Relaxed point defects in SiGaTe (P-3m1)

Each is one defect in a periodic cell, named by the atoms that it adds and removes. Nearby atoms may have rearranged, and its site needn't be the most stable one. Unless it was free, the lattice is the bulk crystal's, which may come from another functional.

Te in place of one Si atom (Ga18Si17Te19, charge -2), loosely relaxed in r2SCAN+rVV10:
54
Lattice="-11.8984 0 0 -5.9492 -10.3043 0 -5.9492 3.4348 11.7108" pbc="T T T"
Te -5.966 -7.717 0.247
Si -13.881 -7.966 0.346
Si -11.9 -4.58 0.325
Si -5.953 -1.115 0.346
Si -9.931 -7.969 0.361
Si -7.976 -4.444 0.361
Si -3.919 -4.429 0.36
Si -1.932 -1.07 0.443
Si -9.967 -1.095 0.452
Ga -17.898 -9.602 2.236
Ga -13.95 -7.996 2.739
Ga -15.997 -4.633 2.733
Ga -11.92 -4.593 2.72
Ga -7.834 -4.606 2.745
Ga -9.89 -8.013 2.756
Ga -14.016 -1.214 2.837
Ga -9.854 -1.162 2.85
Ga -5.97 -1.119 2.751
Te -17.868 -5.92 3.905
Te -11.938 -9.104 4.013
Te -13.923 -5.693 4.017
Te -9.92 -5.693 4.008
Te -11.931 -2.314 4.045
Te -15.896 -9.1 4.054
Te -16.005 -2.371 4.101
Te -7.873 -2.323 4.101
Te -13.955 1.106 4.095
Te -13.887 -1.18 7.539
Te -9.844 -1.143 7.523
Te -15.85 -4.603 7.618
Te -7.894 -4.598 7.615
Te -17.801 -8.033 7.658
Te -11.869 -4.618 7.696
Te -5.915 -1.155 7.673
Te -7.896 2.244 7.652
Te -3.914 2.215 7.653
Ga -13.889 -5.777 8.912
Ga -9.856 -5.797 8.905
Ga -15.817 -2.31 8.934
Ga -7.937 -2.292 8.923
Ga -11.851 -2.243 8.882
Ga -17.827 -5.734 8.956
Ga -13.758 1.035 8.988
Ga -9.946 1.058 8.987
Ga -5.918 1.149 8.992
Si -11.889 -0.961 10.853
Si -21.731 -5.756 11.288
Si -13.971 -5.741 11.29
Si -19.855 -2.235 11.317
Si -15.841 -2.243 11.326
Si -17.845 -5.679 11.352
Si -17.848 1.18 11.392
Si -13.937 1.242 11.362
Si -9.854 1.258 11.368

Te in place of one Si atom (Ga18Si17Te19, charge +1, atomic moments summing to 0.4 μB), relaxed in r2SCAN+rVV10:
54
Lattice="-11.8984 0 0 -5.9492 -10.3043 0 -5.9492 3.4348 11.7108" pbc="T T T"
Si -9.976 -8.012 0.344
Te -5.916 -8.012 0.312
Si -11.904 -4.585 0.31
Si -9.907 -1.2 0.348
Si -2.007 -1.206 0.342
Si -5.946 -1.144 0.334
Si -13.818 -8.007 0.35
Si -7.971 -4.554 0.355
Si -3.929 -4.537 0.357
Ga -13.874 -7.986 2.737
Ga -9.954 -7.978 2.729
Ga -11.924 -4.56 2.703
Ga -15.864 -4.516 2.745
Ga -7.978 -4.528 2.743
Ga -13.893 -1.136 2.728
Ga -9.941 -1.146 2.736
Ga -5.964 -1.113 2.726
Ga -17.83 -7.944 2.999
Te -13.907 -5.692 4.029
Te -9.953 -5.687 4.029
Te -11.928 -2.276 4.034
Te -15.886 -2.231 4.047
Te -7.954 -2.242 4.047
Te -13.926 1.17 4.03
Te -5.965 1.174 4.045
Te -17.878 -5.602 4.076
Te -9.885 1.138 4.065
Te -13.856 -8.069 7.577
Te -9.89 -8.065 7.606
Te -17.814 -8.045 7.637
Te -15.856 -4.597 7.583
Te -7.903 -4.605 7.594
Te -13.866 -1.171 7.604
Te -9.89 -1.174 7.595
Te -5.93 -1.189 7.624
Te -11.888 -4.615 7.728
Ga -13.939 -5.798 8.883
Ga -9.853 -5.777 8.884
Ga -17.827 -5.736 8.915
Ga -15.843 -2.32 8.913
Ga -11.88 -2.266 8.897
Ga -7.929 -2.319 8.911
Ga -13.861 1.117 8.92
Ga -9.88 1.113 8.92
Ga -5.939 1.115 8.906
Si -14.177 -5.898 11.24
Si -21.541 -5.857 11.257
Si -17.842 -5.727 11.308
Si -19.832 -2.29 11.303
Si -15.869 -2.297 11.305
Si -11.877 -2.008 11.269
Si -17.855 1.143 11.296
Si -13.872 1.147 11.316
Si -9.917 1.149 11.314

Te in place of one Si atom (Ga18Si17Te19, charge -1, atomic moments summing to 0.4 μB), loosely relaxed in r2SCAN+rVV10:
54
Lattice="-11.8984 0 0 -5.9492 -10.3043 0 -5.9492 3.4348 11.7108" pbc="T T T"
Te -5.921 -7.831 0.249
Si -13.837 -7.955 0.35
Si -11.887 -4.54 0.319
Si -5.944 -1.1 0.347
Si -9.961 -7.969 0.365
Si -7.948 -4.464 0.373
Si -3.917 -4.453 0.367
Si -9.936 -1.093 0.432
Si -1.971 -1.109 0.444
Ga -11.985 0.626 2.216
Ga -13.957 -8.004 2.737
Ga -11.91 -4.574 2.716
Ga -9.923 -8.016 2.757
Ga -15.991 -4.634 2.753
Ga -7.839 -4.606 2.774
Ga -14.03 -1.205 2.846
Ga -9.844 -1.153 2.842
Ga -5.977 -1.12 2.754
Te -15.922 -9.11 4.04
Te -11.959 -9.112 4.025
Te -17.868 -5.884 3.957
Te -13.914 -5.691 4.003
Te -9.925 -5.695 4.011
Te -15.991 -2.366 4.097
Te -11.93 -2.3 4.053
Te -7.895 -2.317 4.095
Te -13.964 1.119 4.085
Te -9.842 -1.087 7.55
Te -17.815 -7.995 7.639
Te -13.831 -8.012 7.598
Te -9.897 -8.006 7.604
Te -15.844 -4.561 7.591
Te -7.875 -4.555 7.585
Te -13.881 -1.106 7.575
Te -11.878 -4.553 7.748
Te -5.911 -1.117 7.657
Ga -17.817 -5.691 8.936
Ga -13.927 -5.75 8.925
Ga -9.827 -5.725 8.895
Ga -15.823 -2.287 8.929
Ga -7.921 -2.27 8.916
Ga -11.853 -2.158 8.851
Ga -13.865 1.172 8.935
Ga -9.873 1.172 8.94
Ga -5.923 1.183 8.967
Si -11.852 -1.832 11.198
Si -21.605 -5.752 11.266
Si -14.111 -5.804 11.289
Si -17.84 -5.667 11.331
Si -19.831 -2.229 11.311
Si -15.836 -2.243 11.324
Si -13.902 1.237 11.334
Si -9.882 1.228 11.336
Si -17.847 1.209 11.366

One interstitial Ga atom (Ga41Si40Te40, charge +1), relaxed in r2SCAN+rVV10:
121
Lattice="-9.9154 -3.4348 -11.7108 9.9154 -3.4348 -11.7108 -1.9831 -10.3043 11.7108" pbc="T T T"
Te -0.003 -9.196 -19.423
Te -2.022 -5.699 -19.421
Te 2.011 -5.7 -19.416
Ga -0.002 -6.869 -17.566
Te 0.002 -11.451 -15.796
Te -2.013 -8.039 -15.718
Te 2.022 -8.04 -15.715
Ga -1.982 -12.601 -14.48
Ga -5.946 -5.736 -14.48
Ga 5.954 -5.736 -14.481
Ga -4.05 -9.216 -14.438
Ga -0.001 -9.201 -14.446
Ga -2.009 -5.718 -14.442
Ga 2.015 -5.716 -14.447
Si -1.983 -12.587 -12.082
Si -0.002 -9.165 -12.053
Si -5.942 -5.731 -12.082
Si -1.988 -5.72 -12.051
Si 1.988 -5.72 -12.055
Si 5.943 -5.73 -12.083
Si -3.977 -9.166 -12.046
Si 3.972 -9.163 -12.045
Si -1.982 -14.878 -11.369
Si -7.926 -4.584 -11.373
Si 7.928 -4.585 -11.37
Si -3.968 -11.458 -11.338
Si 0.002 -11.457 -11.34
Si -5.959 -8.014 -11.337
Si -1.988 -8.015 -11.345
Si 1.982 -8.013 -11.345
Si 5.957 -8.013 -11.342
Si -3.972 -4.574 -11.34
Si 0.001 -4.575 -11.342
Si 3.973 -4.576 -11.34
Ga -1.983 -14.841 -8.977
Ga -7.905 -4.585 -8.982
Ga 7.901 -4.589 -8.978
Ga -3.97 -11.444 -8.94
Ga 0.001 -11.443 -8.942
Ga 3.968 -11.437 -8.939
Ga -5.957 -8.005 -8.939
Ga -1.99 -8.007 -8.946
Ga 1.98 -8.008 -8.947
Ga 5.946 -8.004 -8.945
Ga -3.969 -4.569 -8.942
Ga -0.002 -4.564 -8.943
Ga 3.962 -4.57 -8.941
Te -5.956 -12.591 -7.627
Te -1.985 -12.592 -7.625
Te 1.984 -12.585 -7.626
Te -7.941 -9.155 -7.627
Te -3.973 -9.154 -7.636
Te -0.007 -9.153 -7.642
Te 3.966 -9.147 -7.637
Te -5.957 -5.716 -7.626
Te -1.986 -5.721 -7.641
Te 1.977 -5.722 -7.64
Te 5.947 -5.719 -7.627
Te -3.966 -2.286 -7.626
Te -0.007 -2.282 -7.629
Te 3.955 -2.284 -7.627
Te -5.942 -14.893 -4.084
Te 1.988 -14.89 -4.084
Te -7.925 -11.454 -4.076
Te -3.958 -11.453 -4.083
Te 3.966 -11.46 -4.074
Te 0.008 -11.441 -4.077
Te -5.939 -8.017 -4.082
Te -1.978 -8.021 -4.078
Te 1.992 -8.017 -4.085
Te 5.951 -8.023 -4.085
Te -3.957 -4.585 -4.086
Te 0.004 -4.586 -4.082
Te 3.964 -4.584 -4.085
Te -1.978 -14.847 -4.003
Ga -9.909 -12.603 -2.766
Ga -5.943 -12.604 -2.771
Ga 1.984 -12.604 -2.765
Ga 5.951 -12.601 -2.764
Ga -7.927 -9.164 -2.773
Ga -3.959 -9.167 -2.764
Ga 0.011 -9.153 -2.763
Ga 3.966 -9.171 -2.773
Ga -1.976 -5.735 -2.773
Ga 1.982 -5.735 -2.774
Ga 0.004 -2.305 -2.769
Ga -1.974 -12.507 -2.722
Ga -5.863 -5.772 -2.726
Si -9.911 -12.593 -0.366
Si -5.941 -12.594 -0.373
Si 1.975 -12.596 -0.368
Si 5.949 -12.595 -0.365
Si -7.929 -9.151 -0.375
Si -3.966 -9.159 -0.365
Si 0.002 -9.157 -0.364
Si 3.965 -9.154 -0.375
Si -1.989 -5.733 -0.375
Si 1.988 -5.732 -0.376
Si 0.001 -2.296 -0.369
Si -1.984 -12.582 -0.331
Si -7.922 -11.442 0.336
Si 3.959 -11.445 0.335
Si 0 -4.593 0.332
Si -3.972 -11.442 0.375
Si 0.005 -11.441 0.375
Si -5.948 -8.02 0.373
Si -1.984 -8.017 0.363
Si 1.985 -8.016 0.364
Ga -7.851 -11.392 2.729
Ga 3.879 -11.401 2.726
Ga -0.01 -4.668 2.723
Ga -3.967 -11.439 2.773
Ga -0.009 -11.439 2.773
Ga -1.993 -8.021 2.763
Ga 1.977 -8.007 2.764
Te -3.975 -9.158 4.085
Te -0.005 -9.154 4.078
Te -1.994 -5.732 4.076
Te -3.96 -11.454 7.641
Te 0.005 -11.455 7.639
Te -1.977 -8.021 7.641

Si in place of one Ga atom (Ga39Si41Te40, charge +1), relaxed in r2SCAN+rVV10:
120
Lattice="-9.9154 -3.4348 -11.7108 9.9154 -3.4348 -11.7108 -1.9831 -10.3043 11.7108" pbc="T T T"
Te -1.951 -5.697 -19.427
Te 1.932 -5.698 -19.425
Te -0.005 -9.168 -19.337
Te 0.001 -11.464 -15.766
Te -1.978 -8.016 -15.788
Te 1.989 -8.022 -15.786
Ga -1.977 -12.618 -14.454
Ga -3.963 -9.164 -14.481
Ga 0.003 -9.167 -14.479
Ga -5.937 -5.743 -14.478
Ga -1.976 -5.735 -14.475
Ga 1.989 -5.739 -14.471
Ga 5.951 -5.738 -14.482
Si -3.964 -9.151 -12.081
Si -0.001 -9.152 -12.081
Si 3.966 -9.161 -12.074
Si -5.939 -5.733 -12.079
Si -1.979 -5.726 -12.076
Si 1.982 -5.728 -12.072
Si 5.944 -5.732 -12.083
Si -1.983 -12.588 -12.048
Si -3.979 -11.442 -11.363
Si 0.013 -11.444 -11.364
Si -7.931 -4.599 -11.362
Si 7.934 -4.598 -11.363
Si -1.983 -14.886 -11.318
Si -5.95 -8.018 -11.345
Si -1.982 -8.013 -11.345
Si 1.983 -8.017 -11.345
Si 5.95 -8.017 -11.347
Si -3.962 -4.584 -11.347
Si 0.002 -4.582 -11.345
Si 3.966 -4.584 -11.349
Ga -4.026 -11.418 -8.972
Ga 0.045 -11.426 -8.973
Ga -7.944 -4.631 -8.97
Ga 3.957 -4.579 -8.951
Ga 7.938 -4.628 -8.972
Si -1.99 -14.878 -8.934
Ga 3.98 -11.428 -8.945
Ga -5.966 -8.012 -8.944
Ga -1.987 -8.003 -8.948
Ga 1.981 -8.013 -8.945
Ga 5.947 -8.006 -8.946
Ga -3.966 -4.572 -8.95
Ga -0.002 -4.571 -8.946
Te -1.993 -12.64 -7.717
Te -5.965 -12.585 -7.626
Te 1.984 -12.581 -7.623
Te -7.942 -9.158 -7.626
Te -3.966 -9.161 -7.626
Te -0.019 -9.171 -7.628
Te 3.962 -9.146 -7.625
Te -5.955 -5.709 -7.625
Te -1.99 -5.72 -7.634
Te 1.976 -5.727 -7.633
Te 5.95 -5.703 -7.627
Te -3.992 -2.288 -7.628
Te -0.008 -2.288 -7.63
Te 3.971 -2.294 -7.628
Te -5.939 -14.897 -4.076
Te -1.973 -14.889 -4.066
Te 1.985 -14.896 -4.077
Te -7.933 -11.464 -4.055
Te -3.959 -11.458 -4.077
Te 0.004 -11.459 -4.078
Te 3.981 -11.465 -4.056
Te -5.941 -8.021 -4.079
Te -1.977 -8.023 -4.072
Te 1.987 -8.022 -4.08
Te 5.966 -8.027 -4.056
Te -3.959 -4.587 -4.077
Te 0.008 -4.592 -4.081
Te 3.967 -4.591 -4.078
Ga -5.94 -12.61 -2.768
Ga -1.978 -12.602 -2.76
Ga 1.983 -12.61 -2.769
Ga -7.918 -9.168 -2.771
Ga -3.962 -9.171 -2.766
Ga 0.004 -9.172 -2.768
Ga 3.964 -9.167 -2.776
Ga -5.942 -5.736 -2.765
Ga -1.978 -5.735 -2.767
Ga 1.985 -5.738 -2.764
Ga 0.007 -2.311 -2.777
Ga -9.92 -12.602 -2.744
Ga 5.968 -12.599 -2.745
Si -5.94 -12.602 -0.369
Si -1.983 -12.597 -0.359
Si 1.975 -12.602 -0.37
Si -7.922 -9.157 -0.375
Si -3.966 -9.164 -0.366
Si -0.001 -9.165 -0.368
Si 3.96 -9.158 -0.38
Si -1.985 -5.729 -0.367
Si 1.983 -5.729 -0.364
Si 0.002 -2.303 -0.38
Si -9.907 -12.602 -0.337
Si 5.942 -12.602 -0.338
Si -7.919 -11.445 0.349
Si 3.953 -11.444 0.347
Si -3.966 -11.452 0.366
Si 0 -11.452 0.366
Si -5.945 -8.015 0.365
Si -1.983 -8.019 0.359
Si 1.98 -8.018 0.361
Si -0.002 -4.587 0.362
Ga -7.9 -11.402 2.74
Ga 3.914 -11.407 2.738
Ga -3.971 -11.439 2.766
Ga -0.008 -11.439 2.767
Ga -1.992 -8.014 2.758
Ga 1.961 -8.001 2.76
Ga -0.008 -4.591 2.761
Te -3.972 -9.158 4.08
Te -0.009 -9.155 4.078
Te -1.992 -5.727 4.074
Te -3.958 -11.447 7.653
Te 0.013 -11.449 7.654
Te -1.975 -8.022 7.65

Te in place of one Si atom (Ga40Si39Te41, charge +2), relaxed in r2SCAN+rVV10:
120
Lattice="-9.9154 -3.4348 -11.7108 9.9154 -3.4348 -11.7108 -1.9831 -10.3043 11.7108" pbc="T T T"
Te -0.008 -9.172 -19.34
Te -2.068 -5.775 -19.324
Te 2.057 -5.781 -19.32
Te 0.018 -11.439 -15.804
Te -1.98 -8.018 -15.793
Te 1.991 -8.017 -15.794
Ga -1.983 -12.554 -14.546
Ga -3.967 -9.156 -14.492
Ga 0.008 -9.151 -14.487
Ga -5.932 -5.75 -14.494
Ga 5.941 -5.754 -14.49
Ga -1.975 -5.736 -14.478
Ga 1.989 -5.734 -14.482
Si -1.987 -12.336 -12.149
Si 3.959 -9.168 -12.086
Si -3.966 -9.126 -12.091
Si 0.01 -9.124 -12.087
Si 5.923 -5.757 -12.09
Si -5.922 -5.745 -12.093
Si -1.972 -5.723 -12.079
Si 1.982 -5.722 -12.084
Si 5.946 -8.04 -11.351
Te -1.978 -14.878 -11.291
Si -4.024 -11.403 -11.331
Si 0.053 -11.401 -11.333
Si -5.962 -8.023 -11.346
Si -1.979 -8.005 -11.342
Si 1.996 -8.002 -11.344
Si -7.925 -4.659 -11.331
Si 7.922 -4.659 -11.334
Si -3.955 -4.587 -11.345
Si 0.006 -4.58 -11.343
Si 3.963 -4.585 -11.348
Ga 3.972 -11.438 -8.952
Ga 5.938 -8.029 -8.953
Ga 3.957 -4.575 -8.95
Ga -4.02 -11.403 -8.934
Ga 0.035 -11.401 -8.936
Ga -5.965 -8.014 -8.948
Ga -1.986 -7.995 -8.943
Ga 1.99 -7.994 -8.946
Ga -7.932 -4.636 -8.934
Ga -3.96 -4.575 -8.946
Ga 0 -4.574 -8.944
Ga 7.917 -4.634 -8.937
Ga -1.984 -14.87 -8.545
Te -5.966 -12.587 -7.633
Te 1.98 -12.591 -7.636
Te -1.994 -12.482 -7.609
Te -7.944 -9.157 -7.639
Te 3.955 -9.159 -7.634
Te -3.974 -9.135 -7.625
Te -0.003 -9.134 -7.629
Te -5.938 -5.735 -7.629
Te -1.988 -5.719 -7.63
Te 1.984 -5.717 -7.631
Te 5.926 -5.744 -7.635
Te -3.952 -2.29 -7.633
Te -0.003 -2.292 -7.631
Te 3.941 -2.291 -7.635
Te -5.938 -14.896 -4.082
Te -1.978 -14.892 -4.08
Te 1.99 -14.892 -4.081
Te -7.905 -11.453 -4.095
Te -3.956 -11.456 -4.083
Te 0.002 -11.453 -4.084
Te 3.955 -11.449 -4.091
Te -5.941 -8.019 -4.091
Te -1.986 -8.024 -4.09
Te 1.978 -8.021 -4.09
Te 5.935 -8.007 -4.098
Te -3.966 -4.595 -4.091
Te 0.001 -4.601 -4.096
Te 3.964 -4.594 -4.092
Ga -9.869 -12.636 -2.84
Ga -5.926 -12.612 -2.777
Ga -1.977 -12.605 -2.77
Ga 1.971 -12.609 -2.778
Ga 5.918 -12.633 -2.835
Ga -7.92 -9.165 -2.792
Ga -3.964 -9.17 -2.776
Ga -0.008 -9.168 -2.777
Ga 3.954 -9.162 -2.79
Ga -5.948 -5.737 -2.774
Ga -1.987 -5.742 -2.78
Ga 1.98 -5.74 -2.779
Ga 0.006 -2.325 -2.795
Si -9.695 -12.736 -0.442
Si 5.736 -12.728 -0.438
Si -5.914 -12.609 -0.377
Si -1.981 -12.602 -0.372
Si 1.952 -12.607 -0.377
Si -7.921 -9.16 -0.394
Si -3.965 -9.168 -0.377
Si -0.008 -9.166 -0.379
Si 3.949 -9.155 -0.392
Si -1.988 -5.739 -0.381
Si 1.978 -5.733 -0.379
Si 0 -2.321 -0.397
Si -7.866 -11.436 0.377
Si -3.95 -11.449 0.363
Si -0.014 -11.447 0.362
Si 3.902 -11.429 0.378
Si -5.943 -8.02 0.359
Si -1.987 -8.022 0.356
Si 1.968 -8.019 0.359
Si -0.008 -4.6 0.359
Ga -7.889 -11.43 2.775
Ga -3.952 -11.441 2.762
Ga -0.021 -11.441 2.76
Ga 3.912 -11.426 2.775
Ga -1.997 -8.013 2.754
Ga 1.955 -8.006 2.759
Ga -0.018 -4.593 2.758
Te -3.974 -9.16 4.075
Te -0.017 -9.16 4.072
Te -1.997 -5.731 4.073
Te -3.964 -11.484 7.617
Te 0.012 -11.485 7.611
Te -1.976 -8.019 7.688

Ga in place of one Si atom (Ga41Si39Te40, charge -1), relaxed in r2SCAN+rVV10:
120
Lattice="-9.9154 -3.4348 -11.7108 9.9154 -3.4348 -11.7108 -1.9831 -10.3043 11.7108" pbc="T T T"
Te -0.003 -9.149 -19.355
Te -2.001 -5.729 -19.291
Te 1.996 -5.728 -19.288
Te 0.012 -11.444 -15.8
Te -1.98 -8.02 -15.778
Te 1.985 -8.013 -15.78
Ga -1.979 -12.569 -14.459
Ga -3.97 -9.173 -14.47
Ga 0.002 -9.17 -14.469
Ga -5.96 -5.727 -14.47
Ga -1.986 -5.732 -14.472
Ga 1.992 -5.726 -14.472
Ga 5.962 -5.728 -14.467
Si -1.981 -12.563 -12.073
Si -3.975 -9.158 -12.069
Si 3.959 -9.167 -12.073
Si 0.01 -9.148 -12.068
Si -5.954 -5.729 -12.07
Si -1.985 -5.724 -12.072
Si 1.987 -5.715 -12.073
Si 5.946 -5.739 -12.067
Ga -1.984 -14.884 -11.348
Si -3.949 -11.437 -11.346
Si -0.011 -11.431 -11.349
Si -5.946 -8.01 -11.349
Si -1.985 -8.014 -11.348
Si 1.986 -8.001 -11.347
Si 5.939 -8.026 -11.346
Si -7.916 -4.569 -11.348
Si -3.968 -4.578 -11.349
Si -0.001 -4.578 -11.346
Si 3.968 -4.574 -11.346
Si 7.911 -4.576 -11.348
Ga 3.954 -11.449 -8.952
Ga -5.946 -8.003 -8.952
Ga -1.981 -14.876 -8.932
Ga -3.941 -11.453 -8.943
Ga -0.025 -11.453 -8.947
Ga -1.988 -8.011 -8.948
Ga 1.977 -8.005 -8.949
Ga 5.942 -8.008 -8.947
Ga -3.971 -4.571 -8.948
Ga -0.002 -4.571 -8.946
Ga 3.968 -4.57 -8.945
Ga -7.93 -4.544 -8.945
Ga 7.93 -4.546 -8.945
Te -5.947 -12.592 -7.643
Te -1.984 -12.572 -7.578
Te 1.973 -12.596 -7.646
Te -7.936 -9.152 -7.644
Te -3.974 -9.154 -7.638
Te -0.004 -9.153 -7.641
Te 3.956 -9.16 -7.642
Te -5.954 -5.722 -7.639
Te -1.988 -5.72 -7.641
Te 1.98 -5.719 -7.638
Te 5.946 -5.724 -7.64
Te -3.972 -2.282 -7.642
Te -0.007 -2.283 -7.636
Te 3.962 -2.282 -7.64
Te -5.949 -14.884 -4.065
Te -1.979 -14.889 -4.069
Te 1.995 -14.879 -4.063
Te -3.964 -11.451 -4.071
Te 0.005 -11.451 -4.069
Te -7.923 -11.446 -4.091
Te 3.962 -11.445 -4.086
Te -5.947 -8.02 -4.066
Te -1.976 -8.017 -4.069
Te 1.994 -8.019 -4.062
Te 5.948 -8.013 -4.088
Te -3.966 -4.582 -4.069
Te 0.003 -4.575 -4.063
Te 3.97 -4.58 -4.07
Ga -9.893 -12.608 -2.752
Ga -5.957 -12.593 -2.76
Ga -1.983 -12.598 -2.764
Ga 1.992 -12.589 -2.754
Ga -7.943 -9.17 -2.76
Ga -3.964 -9.165 -2.761
Ga 0.005 -9.165 -2.759
Ga 3.983 -9.168 -2.753
Ga -5.952 -5.731 -2.761
Ga -1.983 -5.728 -2.761
Ga 1.985 -5.727 -2.76
Ga 0.004 -2.28 -2.754
Ga 5.926 -12.609 -2.749
Si -9.892 -12.605 -0.366
Si -5.939 -12.586 -0.359
Si -1.985 -12.591 -0.364
Si 1.972 -12.584 -0.354
Si 5.922 -12.607 -0.363
Si -7.947 -9.169 -0.357
Si -3.966 -9.157 -0.362
Si 0.001 -9.157 -0.36
Si 3.981 -9.166 -0.351
Si -1.984 -5.72 -0.362
Si 1.982 -5.721 -0.36
Si -0.001 -2.27 -0.353
Si -7.927 -11.468 0.36
Si 3.959 -11.466 0.364
Si -3.959 -11.448 0.365
Si -0.01 -11.448 0.367
Si -5.96 -8.024 0.36
Si -1.982 -8.011 0.367
Si 1.991 -8.016 0.362
Si -0.001 -4.567 0.362
Ga -7.959 -11.458 2.761
Ga 3.99 -11.455 2.767
Ga -3.971 -11.443 2.764
Ga -0.002 -11.443 2.766
Ga -1.982 -8.004 2.767
Ga 1.991 -8.008 2.762
Ga -0.001 -4.564 2.761
Te -3.972 -9.152 4.07
Te -0.001 -9.154 4.072
Te -1.989 -5.715 4.072
Te -3.961 -11.459 7.626
Te 0.003 -11.456 7.622
Te -1.981 -8.012 7.671
